Relaxed structures from a DFT study of HI adsorbed on Si-terminated Mo5Si3(110)

They can include metastable forms and reference structures, such as a clean host or a free molecule. Learned potentials proposed many of the starting structures, and made any amorphous part.

A slab (HIMo30Si24), relaxed in rev-vdW-DF2 with the first 21 atoms held:
56
Lattice="10.0396 0 0 -0.743 10.012 0 0 0 22.5" pbc="T T F"
Si 9.141 0.834 6
Si 7.344 2.503 6
Si 5.547 4.172 6
Si 3.75 5.84 6
Si 1.953 7.509 6
Si 0.156 9.178 6
Mo 6.842 0.161 7.01
Mo 1.4 1.508 7.01
Mo 3.248 3.498 7.01
Mo 7.846 4.845 7.01
Mo -0.346 6.835 7.01
Mo 4.251 8.183 7.01
Si 4.121 0.834 7.129
Si 0.527 4.172 7.129
Si 6.973 7.509 7.129
Mo 8.93 2.409 8.058
Mo 5.758 2.597 8.058
Mo 5.335 5.746 8.058
Mo 2.164 5.935 8.058
Mo 1.741 9.083 8.058
Mo 8.61 9.272 8.058
Si 0.776 0.833 9.377
Si 7.464 0.827 9.388
Mo 3.235 1.658 9.412
Mo 1.409 3.353 9.429
Si 3.875 4.171 9.377
Si 7.216 4.174 9.376
Mo -0.356 4.992 9.429
Mo 7.858 6.687 9.411
Si 0.277 7.513 9.376
Si 3.634 7.514 9.388
Mo 6.084 8.334 9.443
Mo 5.006 0.013 9.459
Mo 8.936 2.421 10.722
Mo 5.762 2.569 10.733
Mo 5.33 5.766 10.736
Mo 2.153 5.927 10.722
Mo 1.77 9.082 10.733
Mo 8.59 9.276 10.736
Mo 1.407 1.515 11.724
Mo 3.242 3.49 11.725
Mo 7.853 4.858 11.722
Mo -0.358 6.827 11.722
Si 4.067 0.884 11.794
Si 0.528 4.171 11.846
Si 7.015 7.47 11.768
Mo 6.85 0.169 11.851
Mo 4.245 8.174 11.85
Si 5.546 4.168 12.741
Si 0.159 9.179 12.741
Si 9.176 0.866 12.781
Si 7.374 2.547 12.776
Si 3.721 5.803 12.781
Si 1.911 7.476 12.776
I 5.073 9.273 14.297
H 6.228 8.203 14.934

A slab (HIMo30Si24), relaxed in rev-vdW-DF2 with the first 21 atoms held:
56
Lattice="10.0396 0 0 -0.743 10.012 0 0 0 22.5" pbc="T T F"
Si 9.141 0.834 6
Si 7.344 2.503 6
Si 5.547 4.172 6
Si 3.75 5.84 6
Si 1.953 7.509 6
Si 0.156 9.178 6
Mo 6.842 0.161 7.01
Mo 1.4 1.508 7.01
Mo 3.248 3.498 7.01
Mo 7.846 4.845 7.01
Mo -0.346 6.835 7.01
Mo 4.251 8.183 7.01
Si 4.121 0.834 7.129
Si 0.527 4.172 7.129
Si 6.973 7.509 7.129
Mo 8.93 2.409 8.058
Mo 5.758 2.597 8.058
Mo 5.335 5.746 8.058
Mo 2.164 5.935 8.058
Mo 1.741 9.083 8.058
Mo 8.61 9.272 8.058
Mo 5.003 0.016 9.43
Si 0.771 0.836 9.376
Si 7.469 0.833 9.378
Mo 3.238 1.654 9.429
Mo 1.412 3.35 9.411
Si 3.871 4.175 9.376
Si 7.227 4.177 9.388
Mo -0.361 4.997 9.443
Si 0.275 7.501 9.388
Si 3.627 7.508 9.378
Mo 6.085 8.332 9.412
Mo 7.857 6.688 9.459
Mo 8.925 2.428 10.736
Mo 5.747 2.59 10.722
Mo 5.363 5.745 10.734
Mo 2.144 5.938 10.736
Mo 1.747 9.095 10.722
Mo 8.613 9.244 10.734
Mo 6.835 0.154 11.725
Mo 1.408 1.521 11.722
Mo 3.235 3.489 11.722
Mo 4.258 8.19 11.725
Si 4.123 0.833 11.845
Si 0.569 4.133 11.767
Si 6.918 7.56 11.794
Mo 7.837 4.837 11.851
Mo -0.339 6.842 11.85
Si 9.14 0.831 12.741
Si 3.753 5.842 12.741
Si 7.315 2.466 12.781
Si 5.505 4.139 12.777
Si 1.987 7.54 12.781
Si 0.185 9.221 12.777
I 8.669 5.934 14.297
H -0.218 4.861 14.934

A slab (HIMo30Si24), relaxed in rev-vdW-DF2 with the first 21 atoms held:
56
Lattice="10.0396 0 0 -0.743 10.012 0 0 0 22.5" pbc="T T F"
Si 9.141 0.834 6
Si 7.344 2.503 6
Si 5.547 4.172 6
Si 3.75 5.84 6
Si 1.953 7.509 6
Si 0.156 9.178 6
Mo 6.842 0.161 7.01
Mo 1.4 1.508 7.01
Mo 3.248 3.498 7.01
Mo 7.846 4.845 7.01
Mo -0.346 6.835 7.01
Mo 4.251 8.183 7.01
Si 4.121 0.834 7.129
Si 0.527 4.172 7.129
Si 6.973 7.509 7.129
Mo 8.93 2.409 8.058
Mo 5.758 2.597 8.058
Mo 5.335 5.746 8.058
Mo 2.164 5.935 8.058
Mo 1.741 9.083 8.058
Mo 8.61 9.272 8.058
Mo 5.008 0.018 9.436
Si 0.77 0.835 9.374
Si 7.457 0.823 9.403
Mo 3.241 1.657 9.42
Mo 1.41 3.354 9.431
Si 3.878 4.167 9.378
Si 7.222 4.167 9.374
Mo -0.354 4.991 9.431
Mo 7.858 6.692 9.42
Si 0.274 7.513 9.378
Si 3.629 7.512 9.371
Mo 6.093 8.333 9.435
Mo 8.943 2.422 10.715
Mo 5.766 2.566 10.743
Mo 5.359 5.761 10.72
Mo 2.148 5.918 10.72
Mo 1.754 9.109 10.72
Mo 8.577 9.278 10.743
Mo 1.428 1.523 11.72
Mo 3.263 3.509 11.736
Mo 7.859 4.875 11.72
Mo -0.337 6.85 11.736
Mo 4.223 8.152 11.714
Si 4.105 0.856 11.808
Si 0.532 4.176 11.848
Si 6.995 7.495 11.807
Mo 6.851 0.17 11.911
Si 5.557 4.171 12.749
Si 0.153 9.187 12.749
Si 9.199 0.89 12.777
Si 7.395 2.565 12.775
Si 3.763 5.844 12.757
Si 1.955 7.523 12.756
I 5.502 9.538 14.617
H 7.214 0.559 15.538

A slab (HIMo30Si24), relaxed in rev-vdW-DF2 with the first 21 atoms held:
56
Lattice="10.0396 0 0 -0.743 10.012 0 0 0 22.5" pbc="T T F"
Si 9.141 0.834 6
Si 7.344 2.503 6
Si 5.547 4.172 6
Si 3.75 5.84 6
Si 1.953 7.509 6
Si 0.156 9.178 6
Mo 6.842 0.161 7.01
Mo 1.4 1.508 7.01
Mo 3.248 3.498 7.01
Mo 7.846 4.845 7.01
Mo -0.346 6.835 7.01
Mo 4.251 8.183 7.01
Si 4.121 0.834 7.129
Si 0.527 4.172 7.129
Si 6.973 7.509 7.129
Mo 8.93 2.409 8.058
Mo 5.758 2.597 8.058
Mo 5.335 5.746 8.058
Mo 2.164 5.935 8.058
Mo 1.741 9.083 8.058
Mo 8.61 9.272 8.058
Mo 5.006 0.015 9.414
Si 0.781 0.837 9.393
Si 7.48 0.831 9.379
Mo 1.411 3.341 9.431
Si 3.855 4.16 9.409
Si 7.227 4.178 9.379
Mo -0.353 4.999 9.403
Mo 7.856 6.693 9.428
Si 0.286 7.51 9.38
Si 3.616 7.506 9.379
Mo 6.086 8.326 9.425
Mo 3.232 1.66 9.455
Mo 8.97 2.417 10.748
Mo 5.726 2.609 10.71
Mo 5.332 5.741 10.727
Mo 1.737 9.118 10.74
Mo 8.606 9.265 10.721
Mo 2.183 5.887 10.765
Mo 6.825 0.159 11.719
Mo 7.901 4.876 11.724
Mo -0.354 6.82 11.725
Mo 4.258 8.212 11.715
Si 4.155 0.8 11.792
Si 0.493 4.215 11.759
Si 6.964 7.522 11.828
Mo 1.396 1.496 11.866
Mo 3.275 3.484 11.951
Si 7.342 2.495 12.711
Si 1.956 7.519 12.742
Si 9.098 0.801 12.771
Si 5.669 4.292 12.796
Si 3.778 5.92 12.8
Si 0.131 9.14 12.789
H 4.535 3.238 13.325
I 2.035 2.639 14.348

A slab (HIMo30Si24), relaxed in rev-vdW-DF2 with the first 21 atoms held:
56
Lattice="10.0396 0 0 -0.743 10.012 0 0 0 22.5" pbc="T T F"
Si 9.141 0.834 6
Si 7.344 2.503 6
Si 5.547 4.172 6
Si 3.75 5.84 6
Si 1.953 7.509 6
Si 0.156 9.178 6
Mo 6.842 0.161 7.01
Mo 1.4 1.508 7.01
Mo 3.248 3.498 7.01
Mo 7.846 4.845 7.01
Mo -0.346 6.835 7.01
Mo 4.251 8.183 7.01
Si 4.121 0.834 7.129
Si 0.527 4.172 7.129
Si 6.973 7.509 7.129
Mo 8.93 2.409 8.058
Mo 5.758 2.597 8.058
Mo 5.335 5.746 8.058
Mo 2.164 5.935 8.058
Mo 1.741 9.083 8.058
Mo 8.61 9.272 8.058
Mo 5.002 0.016 9.433
Si 0.776 0.834 9.377
Si 7.466 0.833 9.377
Mo 3.24 1.652 9.433
Mo 1.409 3.353 9.433
Si 3.874 4.17 9.377
Si 7.221 4.173 9.376
Mo -0.353 4.99 9.432
Mo 7.854 6.69 9.429
Si 0.278 7.509 9.377
Si 3.626 7.511 9.376
Mo 6.091 8.326 9.43
Mo 8.948 2.429 10.721
Mo 5.741 2.579 10.723
Mo 5.353 5.764 10.725
Mo 2.147 5.914 10.722
Mo 1.756 9.102 10.728
Mo 8.592 9.254 10.725
Mo 6.842 0.159 11.734
Mo 1.402 1.51 11.736
Mo 3.247 3.496 11.736
Mo 7.85 4.849 11.732
Mo -0.344 6.833 11.735
Mo 4.253 8.184 11.73
Si 6.97 7.509 11.844
Si 4.122 0.834 11.852
Si 0.528 4.171 11.853
Si 9.141 0.84 12.75
Si 7.345 2.504 12.753
Si 5.549 4.172 12.755
Si 3.752 5.84 12.755
Si 1.958 7.504 12.753
Si 0.153 9.179 12.763
H 8.808 7.991 14.542
I 7.676 7.689 15.717
